Crystal record: Ba2Mg2BiSbH2 (P21/m)

Ba2Mg2BiSbH2 was derived from BaMgBiH (P4/nmm; itself a constructed crystal) by making a 2 + 2 superlattice of Bi and Sb (100) planes (on the ordered crystal's own axes).

Method
HSE06: hybrid DFT (VASP), gave the structure
r2SCAN: meta-GGA DFT (VASP), relaxed for itself
PET-OMat-S: machine-learned potential, relaxed for itself

Computing times, on virtual CPUs of a shared Intel Xeon server
Method | k-points | One run
HSE06 (VASP) | 3×2×2 | not given
r2SCAN (VASP) | 5×3×3 | not given
GLLB-SC (GPAW) | 5×3×3 | 4.6 min on 2 CPUs
DD-r2SCANH (VASP) | 3×2×2 | not given
PET-OMat-S | n/a | under 1 s on 1 CPU
One run is the wall time to compute the 16-atom cell from scratch, at fixed geometry with those k-points, plus any analysis of its bands, orbitals and charges, which differs between methods. One run of DD-r2SCANH (VASP) leaves out the run for its permittivity. Semilocal runs correct the energies, forces and stresses of HSE06 (VASP) for a coarse k-mesh, and a single run's time leaves them out.

Spin-orbit coupling is left out of the properties listed below, though the crystal holds Bi and Sb. The HSE06 k-mesh is coarse, which can put its gap about 0.05 eV off.

Properties
Property | Method and value
Band gap (eV) | HSE06 gives 1.34, r2SCAN gives 1.21
Formation energy (eV/atom) | HSE06 gives −0.794, r2SCAN gives −0.834, PET-OMat-S gives −0.662
Volume per atom (Å³) | HSE06 gives 26.06, r2SCAN gives 26.22, PET-OMat-S gives 26.52
Bulk modulus (GPa) | PET-OMat-S gives 28
Harmonic-mean hole mass (m_e) | HSE06 gives 0.33, r2SCAN gives 0.37

In HSE06 the gap is indirect; the valence edge is mainly Sb p and Bi p. SOGGA typically makes a semiconductor's gap 1.2 eV too narrow. SOGGA in the program VASP disagrees on the band gap, giving 0.45 eV. PBEsol in the program VASP disagrees on the band gap, giving 0.57 eV.

Stability
At 0 K, PET-OMat-S finds no imaginary vibration in a supercell of 32 atoms.

Structure
Monoclinic, P21/m (No. 11), with a = 9.351 Å, b = 4.677 Å, c = 9.531 Å, β = 90.0°
H 2e (0.125, 1/4, 0.501), 2e (0.625, 1/4, 0.499)
Mg 2e (0.126, 1/4, 0.001), 2e (0.376, 3/4, 0.001)
Ba 2e (0.377, 1/4, 0.638), 2e (0.127, 3/4, 0.363)
Sb 2e (0.376, 1/4, 0.181)
Bi 2e (0.874, 1/4, 0.187)

Ba has 4 H at 2.66 to 2.70 Å.